Relaxed surfaces of Rh7In3 (C2/m)

Miller indices refer to the conventional cell with roughly a = 14.3 Å, b = 4.1 Å, c = 5.6 Å, beta = 105.0°. A slab's termination, or an adsorbate's site, needn't be the most stable one. Unless it was free, the lattice is the bulk crystal's, which may come from another functional.

A (11-2) slab with H added as an adsorbate (HIn12Rh28), relaxed in r2SCAN with the first 20 atoms held:
41
Lattice="7.387 0 0 3.5856 9.1365 0 0 0 21.3327" pbc="T T F"
In 6.015 4.197 5.749
In 3.602 2.241 5.825
In 10.263 7.795 5.812
Rh 6.286 1.42 6.11
Rh 3.262 5.018 6.091
Rh 8.164 5.966 6.091
Rh 5.508 6.893 6.133
Rh 7.609 8.681 6.07
Rh 1.428 0.446 6.164
Rh 8.494 3.191 6.167
Rh 3.073 0.842 8.22
Rh 5.167 2.701 8.223
Rh 9.232 9.048 8.215
Rh 2.626 3.519 8.302
Rh 7.363 4.475 8.267
Rh 9.651 6.378 8.268
In 7.114 7.216 8.286
Rh 4.354 8.141 8.265
In 7.798 1.743 8.386
In 4.73 5.376 8.365
In 8.942 4.891 10.447
In 4.629 1.252 10.48
Rh 6.722 3.121 10.524
Rh 7.09 0.255 10.552
Rh 1.984 2.15 10.563
Rh 4.18 3.922 10.611
Rh 6.282 5.799 10.61
Rh 3.711 6.719 10.615
Rh 8.58 7.631 10.568
In 5.819 8.554 10.551
Rh 8.259 3.429 12.66
Rh 3.064 5.223 12.717
Rh 7.932 6.187 12.676
Rh 7.393 8.851 12.707
Rh 1.195 0.674 12.761
Rh 6.083 1.645 12.824
Rh 5.306 7.079 12.766
In 5.758 4.392 13.008
In 10.048 8.005 13.019
In 3.351 2.434 13.081
H 5.756 1.77 14.35

A (11-2) slab with CH3 added as an adsorbate (CH3In12Rh28), relaxed in r2SCAN with the first 20 atoms held:
44
Lattice="7.387 0 0 3.5856 9.1365 0 0 0 21.3327" pbc="T T F"
In 6.015 4.197 5.749
In 3.602 2.241 5.825
In 10.263 7.795 5.812
Rh 6.286 1.42 6.11
Rh 3.262 5.018 6.091
Rh 8.164 5.966 6.091
Rh 5.508 6.893 6.133
Rh 7.609 8.681 6.07
Rh 1.428 0.446 6.164
Rh 8.494 3.191 6.167
Rh 3.073 0.842 8.22
Rh 5.167 2.701 8.223
Rh 9.232 9.048 8.215
Rh 2.626 3.519 8.302
Rh 7.363 4.475 8.267
Rh 9.651 6.378 8.268
In 7.114 7.216 8.286
Rh 4.354 8.141 8.265
In 7.798 1.743 8.386
In 4.73 5.376 8.365
In 8.938 4.89 10.444
In 4.621 1.247 10.465
Rh 6.728 3.099 10.524
Rh 7.094 0.254 10.56
Rh 1.99 2.149 10.561
Rh 4.173 3.928 10.584
Rh 6.295 5.785 10.6
Rh 3.712 6.716 10.616
Rh 8.566 7.618 10.578
In 5.827 8.535 10.593
Rh 6.091 1.604 12.741
Rh 8.251 3.459 12.658
Rh 3.057 5.196 12.715
Rh 1.188 0.723 12.751
Rh 7.908 6.191 12.758
Rh 5.301 7.047 12.81
Rh 7.495 8.898 12.769
In 5.729 4.346 12.942
In 10.113 7.971 12.968
In 3.336 2.443 13.072
C 6.946 7.364 14.334
H 5.87 7.216 14.669
H 7.232 8.385 14.715
H 7.531 6.661 14.955

A (11-2) slab with CH3 added as an adsorbate (CH3In12Rh28), relaxed in r2SCAN with the first 20 atoms held:
44
Lattice="7.387 0 0 3.5856 9.1365 0 0 0 21.3327" pbc="T T F"
In 6.015 4.197 5.749
In 3.602 2.241 5.825
In 10.263 7.795 5.812
Rh 6.286 1.42 6.11
Rh 3.262 5.018 6.091
Rh 8.164 5.966 6.091
Rh 5.508 6.893 6.133
Rh 7.609 8.681 6.07
Rh 1.428 0.446 6.164
Rh 8.494 3.191 6.167
Rh 3.073 0.842 8.22
Rh 5.167 2.701 8.223
Rh 9.232 9.048 8.215
Rh 2.626 3.519 8.302
Rh 7.363 4.475 8.267
Rh 9.651 6.378 8.268
In 7.114 7.216 8.286
Rh 4.354 8.141 8.265
In 7.798 1.743 8.386
In 4.73 5.376 8.365
In 8.937 4.877 10.44
In 4.615 1.238 10.456
Rh 6.719 3.09 10.527
Rh 7.095 0.241 10.552
Rh 1.979 2.139 10.553
Rh 4.178 3.921 10.589
Rh 6.267 5.772 10.615
Rh 3.72 6.702 10.616
Rh 8.558 7.621 10.569
In 5.84 8.521 10.617
Rh 1.175 0.7 12.746
Rh 6.034 1.571 12.733
Rh 8.229 3.417 12.652
Rh 3.061 5.185 12.714
Rh 7.925 6.136 12.653
Rh 5.335 7.058 12.856
Rh 7.434 8.871 12.884
In 5.736 4.353 12.989
In 10.072 7.946 12.973
In 3.331 2.445 13.062
C 6.414 8.189 14.584
H 5.638 7.344 14.67
H 5.935 9.037 15.077
H 7.234 7.811 15.199

A (11-2) slab with CH3 added as an adsorbate (CH3In12Rh28), relaxed in r2SCAN with the first 20 atoms held:
44
Lattice="7.387 0 0 3.5856 9.1365 0 0 0 21.3327" pbc="T T F"
In 6.015 4.197 5.749
In 3.602 2.241 5.825
In 10.263 7.795 5.812
Rh 6.286 1.42 6.11
Rh 3.262 5.018 6.091
Rh 8.164 5.966 6.091
Rh 5.508 6.893 6.133
Rh 7.609 8.681 6.07
Rh 1.428 0.446 6.164
Rh 8.494 3.191 6.167
Rh 3.073 0.842 8.22
Rh 5.167 2.701 8.223
Rh 9.232 9.048 8.215
Rh 2.626 3.519 8.302
Rh 7.363 4.475 8.267
Rh 9.651 6.378 8.268
In 7.114 7.216 8.286
Rh 4.354 8.141 8.265
In 7.798 1.743 8.386
In 4.73 5.376 8.365
In 8.924 4.891 10.439
In 4.619 1.24 10.472
Rh 1.987 2.154 10.55
Rh 6.725 3.1 10.528
Rh 7.093 0.251 10.565
Rh 4.175 3.922 10.589
Rh 6.253 5.778 10.618
Rh 3.699 6.702 10.607
Rh 8.555 7.638 10.564
In 5.815 8.537 10.59
Rh 6.088 1.623 12.745
Rh 8.241 3.432 12.657
Rh 3.047 5.209 12.709
Rh 7.91 6.149 12.659
Rh 1.189 0.697 12.822
Rh 5.304 7.061 12.823
Rh 7.436 8.868 12.772
In 3.356 2.472 13.021
In 5.745 4.38 13.003
In 10.034 7.964 12.964
C 5.774 8.686 14.36
H 5.483 7.651 14.713
H 6.834 8.823 14.71
H 1.585 0.239 14.981

A (11-2) slab with O2H added as an adsorbate (HIn12O2Rh28), relaxed in r2SCAN with the first 20 atoms held:
43
Lattice="7.387 0 0 3.5856 9.1365 0 0 0 21.3327" pbc="T T F"
In 6.015 4.197 5.749
In 3.602 2.241 5.825
In 10.263 7.795 5.812
Rh 6.286 1.42 6.11
Rh 3.262 5.018 6.091
Rh 8.164 5.966 6.091
Rh 5.508 6.893 6.133
Rh 7.609 8.681 6.07
Rh 1.428 0.446 6.164
Rh 8.494 3.191 6.167
Rh 3.073 0.842 8.22
Rh 5.167 2.701 8.223
Rh 9.232 9.048 8.215
Rh 2.626 3.519 8.302
Rh 7.363 4.475 8.267
Rh 9.651 6.378 8.268
In 7.114 7.216 8.286
Rh 4.354 8.141 8.265
In 7.798 1.743 8.386
In 4.73 5.376 8.365
In 4.629 1.24 10.457
Rh 6.753 3.099 10.54
In 8.942 4.871 10.471
In 5.819 8.546 10.542
Rh 7.089 0.237 10.56
Rh 1.993 2.151 10.58
Rh 4.177 3.915 10.629
Rh 6.275 5.794 10.592
Rh 3.695 6.687 10.645
Rh 8.579 7.607 10.564
Rh 1.176 0.635 12.744
Rh 6.097 1.618 12.732
Rh 8.216 3.461 12.729
Rh 7.882 6.208 12.673
Rh 7.418 8.841 12.699
Rh 3.053 5.244 12.799
Rh 5.314 7.088 12.763
In 5.739 4.389 12.951
In 10.041 7.979 13.023
In 3.366 2.345 13.091
O 2.929 4.143 14.57
O 1.5 3.773 14.83
H 8.532 4.632 15.115

A (11-2) slab with O2H added as an adsorbate (HIn12O2Rh28), relaxed in r2SCAN with the first 20 atoms held:
43
Lattice="7.387 0 0 3.5856 9.1365 0 0 0 21.3327" pbc="T T F"
In 6.015 4.197 5.749
In 3.602 2.241 5.825
In 10.263 7.795 5.812
Rh 6.286 1.42 6.11
Rh 3.262 5.018 6.091
Rh 8.164 5.966 6.091
Rh 5.508 6.893 6.133
Rh 7.609 8.681 6.07
Rh 1.428 0.446 6.164
Rh 8.494 3.191 6.167
Rh 3.073 0.842 8.22
Rh 5.167 2.701 8.223
Rh 9.232 9.048 8.215
Rh 2.626 3.519 8.302
Rh 7.363 4.475 8.267
Rh 9.651 6.378 8.268
In 7.114 7.216 8.286
Rh 4.354 8.141 8.265
In 7.798 1.743 8.386
In 4.73 5.376 8.365
Rh 7.09 0.276 10.545
In 4.612 1.256 10.462
Rh 6.707 3.117 10.511
In 8.939 4.897 10.474
In 5.817 8.55 10.537
Rh 1.992 2.161 10.562
Rh 4.183 3.953 10.627
Rh 6.281 5.805 10.615
Rh 3.705 6.715 10.629
Rh 8.578 7.612 10.576
Rh 8.199 3.356 12.639
Rh 1.195 0.667 12.732
Rh 6.06 1.614 12.733
Rh 7.412 8.869 12.689
Rh 3.012 5.148 12.795
Rh 7.856 6.13 12.769
Rh 5.345 7.099 12.766
In 5.706 4.385 12.998
In 10.077 8.03 12.963
In 3.331 2.408 13.1
O 9.168 5.912 14.344
H 8.58 4.225 15.006
O 8.778 5.067 15.461

A (11-2) slab with N added as an adsorbate (In12NRh28), relaxed in r2SCAN with the first 20 atoms held:
41
Lattice="7.387 0 0 3.5856 9.1365 0 0 0 21.3327" pbc="T T F"
In 6.015 4.197 5.749
In 3.602 2.241 5.825
In 10.263 7.795 5.812
Rh 6.286 1.42 6.11
Rh 3.262 5.018 6.091
Rh 8.164 5.966 6.091
Rh 5.508 6.893 6.133
Rh 7.609 8.681 6.07
Rh 1.428 0.446 6.164
Rh 8.494 3.191 6.167
Rh 3.073 0.842 8.22
Rh 5.167 2.701 8.223
Rh 9.232 9.048 8.215
Rh 2.626 3.519 8.302
Rh 7.363 4.475 8.267
Rh 9.651 6.378 8.268
In 7.114 7.216 8.286
Rh 4.354 8.141 8.265
In 7.798 1.743 8.386
In 4.73 5.376 8.365
In 4.632 1.237 10.468
Rh 6.722 3.107 10.513
In 8.928 4.887 10.458
In 5.824 8.551 10.537
Rh 7.106 0.288 10.561
Rh 2 2.163 10.577
Rh 4.146 3.915 10.598
Rh 6.277 5.798 10.575
Rh 3.703 6.734 10.591
Rh 8.578 7.607 10.559
Rh 7.39 8.825 12.707
Rh 1.2 0.66 12.75
Rh 6.087 1.625 12.757
Rh 8.249 3.396 12.78
Rh 3.052 5.209 12.811
Rh 7.847 6.183 12.783
Rh 5.29 7.097 12.752
In 5.688 4.36 12.91
In 10.055 8.035 12.977
In 3.384 2.337 13.078
N 8.823 4.908 13.726

A (11-2) slab with N added as an adsorbate (In12NRh28), relaxed in r2SCAN with the first 20 atoms held:
41
Lattice="7.387 0 0 3.5856 9.1365 0 0 0 21.3327" pbc="T T F"
In 6.015 4.197 5.749
In 3.602 2.241 5.825
In 10.263 7.795 5.812
Rh 6.286 1.42 6.11
Rh 3.262 5.018 6.091
Rh 8.164 5.966 6.091
Rh 5.508 6.893 6.133
Rh 7.609 8.681 6.07
Rh 1.428 0.446 6.164
Rh 8.494 3.191 6.167
Rh 3.073 0.842 8.22
Rh 5.167 2.701 8.223
Rh 9.232 9.048 8.215
Rh 2.626 3.519 8.302
Rh 7.363 4.475 8.267
Rh 9.651 6.378 8.268
In 7.114 7.216 8.286
Rh 4.354 8.141 8.265
In 7.798 1.743 8.386
In 4.73 5.376 8.365
In 4.641 1.246 10.47
Rh 6.731 3.103 10.521
In 8.929 4.872 10.458
Rh 8.582 7.611 10.542
In 5.817 8.561 10.542
Rh 7.1 0.265 10.566
Rh 1.986 2.15 10.564
Rh 4.168 3.921 10.585
Rh 6.286 5.804 10.575
Rh 3.714 6.705 10.604
Rh 3.021 5.193 12.725
Rh 7.906 6.185 12.666
Rh 7.43 8.858 12.684
Rh 8.204 3.407 12.829
Rh 5.329 7.117 12.755
Rh 1.258 0.676 12.91
Rh 6.054 1.614 12.922
In 5.704 4.462 12.94
In 3.4 2.463 13.036
In 10.057 7.939 12.967
N 7.652 1.929 13.884

A (11-2) slab with S added as an adsorbate (In12Rh28S), relaxed in r2SCAN with the first 20 atoms held:
41
Lattice="7.387 0 0 3.5856 9.1365 0 0 0 21.3327" pbc="T T F"
In 6.015 4.197 5.749
In 3.602 2.241 5.825
In 10.263 7.795 5.812
Rh 6.286 1.42 6.11
Rh 3.262 5.018 6.091
Rh 8.164 5.966 6.091
Rh 5.508 6.893 6.133
Rh 7.609 8.681 6.07
Rh 1.428 0.446 6.164
Rh 8.494 3.191 6.167
Rh 3.073 0.842 8.22
Rh 5.167 2.701 8.223
Rh 9.232 9.048 8.215
Rh 2.626 3.519 8.302
Rh 7.363 4.475 8.267
Rh 9.651 6.378 8.268
In 7.114 7.216 8.286
Rh 4.354 8.141 8.265
In 7.798 1.743 8.386
In 4.73 5.376 8.365
In 4.623 1.255 10.446
In 8.932 4.873 10.447
Rh 6.726 3.093 10.52
Rh 7.093 0.254 10.563
Rh 1.993 2.131 10.578
Rh 4.168 3.94 10.588
Rh 6.312 5.794 10.585
Rh 3.693 6.695 10.591
Rh 8.553 7.608 10.57
In 5.817 8.518 10.627
Rh 6.053 1.61 12.738
Rh 8.244 3.458 12.669
Rh 3.061 5.205 12.716
Rh 1.162 0.746 12.78
Rh 7.9 6.169 12.806
Rh 7.485 8.942 12.816
In 5.718 4.338 12.934
Rh 5.275 7.034 12.861
In 10.102 7.981 12.974
In 3.322 2.456 13.114
S 6.874 7.454 14.328

A (11-2) slab with S added as an adsorbate (In12Rh28S), relaxed in r2SCAN with the first 20 atoms held:
41
Lattice="7.387 0 0 3.5856 9.1365 0 0 0 21.3327" pbc="T T F"
In 6.015 4.197 5.749
In 3.602 2.241 5.825
In 10.263 7.795 5.812
Rh 6.286 1.42 6.11
Rh 3.262 5.018 6.091
Rh 8.164 5.966 6.091
Rh 5.508 6.893 6.133
Rh 7.609 8.681 6.07
Rh 1.428 0.446 6.164
Rh 8.494 3.191 6.167
Rh 3.073 0.842 8.22
Rh 5.167 2.701 8.223
Rh 9.232 9.048 8.215
Rh 2.626 3.519 8.302
Rh 7.363 4.475 8.267
Rh 9.651 6.378 8.268
In 7.114 7.216 8.286
Rh 4.354 8.141 8.265
In 7.798 1.743 8.386
In 4.73 5.376 8.365
In 4.622 1.247 10.446
In 8.941 4.872 10.444
Rh 6.731 3.094 10.53
Rh 7.095 0.248 10.562
Rh 1.993 2.133 10.566
Rh 4.182 3.925 10.593
Rh 6.282 5.783 10.609
Rh 3.694 6.706 10.576
Rh 8.529 7.611 10.567
In 5.815 8.528 10.616
Rh 6.039 1.636 12.748
Rh 8.238 3.448 12.672
Rh 3.061 5.224 12.714
Rh 7.901 6.14 12.67
Rh 1.148 0.772 12.85
Rh 5.239 7.018 12.845
Rh 7.491 8.942 12.812
In 3.354 2.517 13.05
In 5.746 4.369 13.019
In 10.022 7.964 12.963
S 5.857 8.594 14.245
